Relaxed point defects in C2OS2 (P21/c)

Each is one defect in a periodic cell, named by the atoms that it adds and removes. Nearby atoms may have rearranged, and its site needn't be the most stable one. Unless it was free, the lattice is the bulk crystal's, which may come from another functional.

One interstitial Cd atom (C24CdO12S24, charge +2), loosely relaxed in r2SCAN+rVV10:
61
Lattice="-5.6468 0 7.9016 -5.8957 0 -8.0624 0 -10.6993 0" pbc="T T T"
C -5.842 -10.152 -7.746
S -5.318 -1.994 -7.212
S -5.235 -9.893 -6.154
C -4.779 -0.901 -5.909
O -4.152 -1.276 -4.94
S -7.562 -7.326 -4.661
S -3.716 -7.235 -4.469
C -6.804 -4.797 -4.473
C -6.883 -5.985 -3.816
C -3.081 -5.866 -3.634
S -6.149 -3.448 -3.619
O -9.295 -9.557 -3.252
O -5.765 -9.469 -3.135
C -8.755 -9.952 -2.209
C -5.09 -9.849 -2.201
S -6.331 -6.059 -2.185
C -9.486 -4.239 -2.178
C -5.789 -4.364 -2.134
S -2.46 -5.922 -2.024
C -1.823 -4.259 -2.048
S -4.644 -0.859 -1.959
S -8.335 -0.921 -1.939
O -5.231 -3.873 -1.169
O -8.864 -3.782 -1.239
O -1.186 -3.779 -1.126
S -8.381 -8.847 -0.915
S -4.451 -8.755 -0.942
C -3.916 -0.611 -0.42
C -7.754 -0.664 -0.341
C -3.802 -10.027 0.024
C -7.768 -10.076 0.111
S -3.297 -1.908 0.549
S -7.065 -1.889 0.671
O -10.226 -6.885 0.941
O -6.452 -6.649 0.9
O -2.757 -6.87 1.036
S -2.997 -9.792 1.536
S -7.248 -9.834 1.727
C -5.894 -6.143 1.843
C -2.677 -0.885 1.841
C -9.695 -6.369 1.907
S -9.169 -4.668 1.94
S -5.198 -4.525 1.905
C -6.553 -0.757 1.898
C -2.111 -6.395 1.957
S -1.503 -4.725 1.969
O -2.082 -1.254 2.821
O -5.751 -1.001 2.809
Cd -4.92 -9.466 3.251
S -5.792 -6.979 3.457
C -4.657 -4.63 3.549
C -8.63 -4.696 3.58
C -4.846 -5.781 4.247
S -7.906 -3.353 4.385
S -3.899 -3.33 4.378
O -6.734 -9.542 4.671
C -6.415 -9.965 5.803
S -4.285 -5.88 5.873
S -6.217 -0.966 6.129
S -6.097 -8.894 7.148
C -5.664 -0.732 7.746

One interstitial Cd atom (C24CdO12S24), loosely relaxed in r2SCAN+rVV10:
61
Lattice="-5.6468 0 7.9016 -5.8957 0 -8.0624 0 -10.6993 0" pbc="T T T"
C -5.743 -10.1 -7.748
S -5.451 -1.967 -7.178
S -5.066 -9.906 -6.176
C -4.795 -0.935 -5.899
S -7.332 -7.375 -4.917
O -4.211 -1.373 -4.922
S -3.343 -7.35 -4.558
C -7.017 -4.772 -4.497
C -6.767 -6.023 -4.015
C -2.738 -6.014 -3.653
S -6.419 -3.427 -3.603
O -5.538 -9.396 -3.192
S -2.409 -3.417 -3.218
O -9.166 -9.279 -3.115
S -5.907 -6.151 -2.533
C -5.635 -4.401 -2.351
C -4.956 -9.837 -2.215
S -9.813 -5.94 -2.156
C -9.698 -4.154 -2.153
C -8.654 -9.769 -2.126
S -2.014 -6.135 -2.099
C -1.737 -4.392 -1.899
S -4.693 -0.869 -1.946
S -8.417 -0.806 -1.922
O -5.044 -3.938 -1.39
O -9.241 -3.523 -1.21
O -1.131 -3.918 -0.955
S -4.317 -8.814 -0.921
S -8.104 -8.795 -0.744
C -4.015 -0.691 -0.373
C -7.771 -0.69 -0.324
Cd -7.614 -5.419 -0.069
C -3.816 -10.122 0.082
C -7.594 -10.144 0.202
S -7.256 -2.041 0.617
S -3.499 -1.994 0.627
O -2.73 -6.889 0.89
O -6.087 -7.32 1.126
O -10.374 -6.832 1.135
S -3.13 -9.938 1.655
S -6.947 -10.027 1.799
C -2.118 -6.407 1.828
C -2.854 -0.971 1.927
S -1.849 -4.661 2.013
C -6.682 -1.061 1.985
C -5.635 -6.681 2.066
C -9.773 -6.374 2.091
S -5.521 -4.892 2.067
S -9.487 -4.629 2.29
O -2.3 -1.416 2.915
O -6.145 -1.544 2.964
S -5.029 -7.462 3.501
C -4.823 -4.831 3.662
C -8.628 -4.76 3.772
C -4.601 -6.001 4.308
S -4.408 -3.37 4.472
O -7.232 -9.386 4.943
C -6.664 -9.825 5.926
S -6.394 -0.857 6.202
S -6.014 -8.795 7.219
C -5.7 -0.67 7.769

One interstitial Cd atom (C24CdO12S24, charge +1, atomic moments summing to 0.6 μB), loosely relaxed in r2SCAN+rVV10:
61
Lattice="-5.6468 0 7.9016 -5.8957 0 -8.0624 0 -10.6993 0" pbc="T T T"
C -5.833 -10.14 -7.738
S -5.155 -10.021 -6.156
C -4.718 -1.039 -6.035
O -4.08 -1.506 -5.109
S -7.41 -7.334 -4.745
S -3.521 -7.412 -4.53
C -6.887 -4.742 -4.435
C -6.784 -5.982 -3.876
C -2.852 -6.066 -3.675
S -6.223 -3.386 -3.588
O -5.654 -9.297 -2.99
O -9.425 -9.196 -2.974
S -5.995 -6.103 -2.349
C -5.574 -4.352 -2.262
S -9.918 -6.013 -2.208
C -9.561 -4.283 -2.212
C -5.02 -9.765 -2.061
S -2.174 -6.176 -2.097
C -8.819 -9.702 -2.048
C -1.743 -4.449 -1.983
S -8.4 -0.724 -1.982
S -4.585 -0.784 -1.944
O -4.957 -3.907 -1.313
O -8.938 -3.742 -1.287
O -1.107 -3.991 -1.053
S -4.416 -8.791 -0.704
S -8.269 -8.774 -0.634
S -0.543 -8.798 -0.574
C -7.729 -0.651 -0.391
C -3.91 -0.668 -0.36
Cd -7.63 -5.314 -0.06
C -7.642 -10.136 0.219
C -3.809 -10.13 0.198
S -10.973 -2.013 0.512
S -7.095 -2.009 0.462
S -3.305 -2.008 0.541
O -2.728 -6.826 1.017
O -6.463 -7.071 1.137
O -10.439 -6.887 1.095
S -6.974 -10.065 1.811
S -3.133 -10.009 1.782
C -2.094 -6.363 1.945
C -6.554 -1.084 1.885
C -2.733 -1.037 1.916
C -9.817 -6.448 2.043
S -5.447 -4.805 2.033
S -1.667 -4.634 2.049
C -5.822 -6.538 2.052
S -9.4 -4.697 2.154
O -5.953 -1.591 2.812
O -2.135 -1.508 2.866
S -5.24 -7.421 3.428
C -4.791 -4.812 3.635
C -8.602 -4.822 3.675
C -4.673 -6.016 4.255
S -7.971 -3.477 4.55
S -4.233 -3.405 4.464
O -7.361 -9.303 5.005
C -6.762 -9.774 5.955
S -6.361 -0.802 6.086
C -5.686 -0.679 7.67
